Relaxed surfaces of Sn16CeZr6TcO48 (P3)

Miller indices refer to the conventional cell with roughly a = 10.5 Å, c = 9.2 Å. A slab's termination, or an adsorbate's site, needn't be the most stable one. Unless it was free, the lattice is the bulk crystal's, which may come from another functional.

A (11-20) slab (2 Ce, 96 O, 32 Sn, 2 Tc and 12 Zr atoms, net moment 6 μB), relaxed in r2SCAN with the first 49 atoms held:
144
Lattice="9.1754 0 0 0 18.2705 0 0 0 25.3764" pbc="T T F"
Zr 0.005 0.008 11.359
Zr 4.584 0.01 11.358
Tc 2.301 3.045 11.359
Sn 6.869 3.045 11.359
Sn 2.254 6.054 11.361
Sn 6.923 6.077 11.357
Sn 0.005 9.135 11.359
Ce 4.58 9.135 11.359
Sn 2.254 12.192 11.363
Sn 6.923 12.198 11.356
Sn 2.307 15.225 11.359
Sn 6.868 15.225 11.359
O 7.995 1.544 12.237
O 3.372 1.56 12.206
O 3.372 4.521 12.222
O 7.995 4.556 12.219
O 8.008 7.615 12.239
O 8.008 10.658 12.235
O 3.388 13.704 12.236
O 7.995 13.715 12.225
O 3.388 16.746 12.238
O 7.995 16.731 12.234
O 3.36 7.494 12.295
O 3.36 10.767 12.312
O 1.16 0.003 13.116
O 5.806 0.003 13.135
O 5.787 3.038 13.112
O 1.197 3.05 13.064
O 1.16 6.088 13.115
O 5.806 6.105 13.106
O 1.175 9.142 13.118
O 1.16 12.18 13.12
O 5.806 12.163 13.11
O 1.183 15.234 13.102
O 5.786 15.226 13.115
O 5.819 9.134 13.234
Sn 2.254 1.54 13.964
Sn 6.923 1.53 13.986
Zr 0.005 4.563 13.989
Zr 4.584 4.562 13.988
Sn 2.254 7.604 14.004
Sn 6.923 7.606 14.013
Sn 2.254 10.677 14.027
Sn 6.923 10.663 14.008
Zr 0.005 13.699 14.003
Zr 4.584 13.699 14.005
Sn 2.254 16.745 13.984
Sn 6.923 16.737 13.983
O 3.36 0.01 14.744
O 1.652 0.008 7.618
O 1.429 9.134 7.615
O 6.35 9.129 7.582
O 6.188 18.266 7.604
O 1.109 3.015 7.927
O 1.023 6.076 7.917
O 5.697 6.088 7.942
O 1.033 12.19 7.914
O 5.693 12.168 7.934
O 1.069 15.26 7.925
O 5.59 3.026 7.972
O 5.639 15.224 7.961
Sn 2.199 1.549 8.738
Sn 6.726 1.546 8.71
Sn 2.07 7.589 8.688
Sn 6.845 7.56 8.686
Sn 2.081 10.676 8.684
Sn 6.839 10.698 8.688
Sn 2.18 16.725 8.713
Sn 6.739 16.725 8.716
Zr 0.198 4.516 8.809
Zr 4.76 4.6 8.825
Zr 0.184 13.739 8.796
Zr 4.773 13.671 8.808
O 3.367 9.131 9.395
O 7.888 3.02 9.541
O 3.265 6.12 9.549
O 3.444 0 9.576
O 7.994 0.005 9.565
O 3.309 3.041 9.627
O 7.953 6.077 9.562
O 8.049 9.135 9.592
O 3.273 12.138 9.555
O 7.947 12.191 9.555
O 3.314 15.232 9.556
O 7.895 15.248 9.557
O 5.804 7.529 10.436
O 5.803 10.744 10.44
O 5.751 1.529 10.509
O 1.192 1.552 10.528
O 1.149 7.611 10.52
O 1.152 10.65 10.516
O 1.174 16.747 10.498
O 5.747 16.743 10.508
O 1.158 4.518 10.571
O 5.745 4.574 10.577
O 1.143 13.72 10.568
O 5.744 13.698 10.572
O 8.045 -0.002 14.731
O 3.426 9.133 14.747
O 8.056 3.026 14.841
O 8.052 9.14 14.812
O 3.374 3.042 14.875
O 3.406 6.085 14.861
O 8.028 6.093 14.86
O 3.343 12.201 14.944
O 8.033 12.176 14.866
O 3.378 15.232 14.869
O 8.061 15.243 14.851
O 5.79 13.704 15.742
O 1.215 1.511 15.788
O 5.908 1.608 15.795
O 1.13 4.565 15.792
O 5.79 4.575 15.763
O 1.267 7.588 15.807
O 5.872 7.603 15.803
O 1.287 10.62 15.8
O 5.856 10.7 15.785
O 1.155 13.69 15.832
O 5.907 16.67 15.791
O 1.224 16.777 15.802
Sn 9.03 0.012 16.486
Zr 4.411 9.157 16.497
Sn 7.104 3.015 16.646
Sn 2.325 3.062 16.647
Sn 7.015 6.115 16.647
Zr 9 9.165 16.577
Tc 2.41 12.154 16.647
Sn 6.993 12.183 16.639
Sn 2.351 15.222 16.649
Ce 4.43 0.014 16.719
Sn 2.434 6.149 16.659
Sn 7.11 15.285 16.655
O 3.509 10.728 17.344
O 8.124 7.598 17.414
O 3.535 7.65 17.404
O 8.082 10.693 17.418
O 8.189 1.536 17.477
O 3.403 1.637 17.529
O 3.432 16.642 17.534
O 8.19 16.763 17.485
O 3.044 13.622 17.648
O 2.911 4.602 17.767
O 7.575 4.57 17.76
O 7.55 13.722 17.763
